Relaxed point defects in C5Al12S8 (I-4)

Each is one defect in a periodic cell, named by the atoms that it adds and removes. Nearby atoms may have rearranged, and its site needn't be the most stable one. Unless it was free, the lattice is the bulk crystal's, which may come from another functional.

N in place of one S atom (Al36C15NS23, charge +1), loosely relaxed in r2SCAN+rVV10:
75
Lattice="6.3347 -6.3347 -7.5276 -6.3347 -6.3347 -7.5276 6.3347 6.3347 -7.5276" pbc="T T T"
Al 4.945 -5.334 -18.484
C 3.483 -4.345 -17.59
C 8.377 -3.55 -17.597
Al 7.356 -4.93 -16.656
Al 2.496 -5.626 -16.537
Al 4.03 -2.884 -16.371
Al 9.336 -2.345 -16.349
Al 1.379 -0.99 -16.064
S 7.74 -0.983 -15.173
C 1.998 -9.794 -15.064
S 3.916 -6.816 -15.065
C 2.807 -1.945 -15.124
S 1.02 -4.924 -14.969
S 5.84 -3.86 -15.046
Al 0.845 -11.142 -14.309
Al 3.52 -0.508 -14.062
Al 8.821 0.684 -14.023
Al 2.961 -8.65 -13.757
Al 2.29 -3.358 -13.848
Al 7.26 -2.608 -13.785
Al 4.9 -5.353 -13.454
S -0.422 -10.249 -12.573
S 1.449 -7.323 -12.614
S -1.383 -5.342 -12.599
C 3.477 -4.308 -12.571
S 0.529 -2.374 -12.564
C 8.325 -3.475 -12.499
S 10.229 -0.463 -12.537
S 7.305 1.371 -12.504
S 4.602 -0.862 -12.19
N 2.989 0.127 -12.213
Al 7.288 -4.935 -11.627
Al -2.46 -7.053 -11.543
Al 2.481 -5.61 -11.538
Al 3.933 -2.916 -11.257
Al 9.291 -2.257 -11.255
Al 3.42 1.998 -11.33
Al 8.62 2.912 -11.34
Al 0.771 -8.847 -11.083
Al -0.664 -3.805 -11.085
Al 1.629 -0.869 -11.036
S 3.881 -6.824 -10.055
S -3.886 -5.855 -10.068
S 5.843 -3.836 -10.085
S 7.736 -0.968 -10.125
C 0.076 0.011 -10.105
S 6.79 3.854 -10.068
S -0.944 -7.769 -10.02
S 0.975 -4.926 -9.993
C -1.96 -2.843 -10.034
C 2.825 -1.994 -9.944
S 4.961 0.969 -9.935
Al -0.923 -1.408 -9.159
Al 3.854 -0.731 -8.918
Al -2.916 -4.037 -8.794
Al 2.237 -3.412 -8.769
Al 7.036 -2.447 -8.579
Al 4.866 -5.34 -8.507
Al 5.665 2.494 -8.488
C 6.316 -6.327 -7.577
S -1.471 -5.379 -7.617
C 3.454 -4.374 -7.552
S 0.447 -2.469 -7.52
S 2.435 0.476 -7.473
C 4.358 3.485 -7.479
S 5.381 -1.434 -7.414
Al 5.349 4.932 -6.591
Al 4.045 -2.962 -6.317
Al 3.444 2.263 -6.228
Al -0.718 -3.903 -6.071
Al 1.405 -1.017 -5.931
C -2.009 -2.985 -4.989
C 2.872 -2.003 -5.05
C -0.03 -0.037 -5.01
Al -1.025 -1.498 -4.118
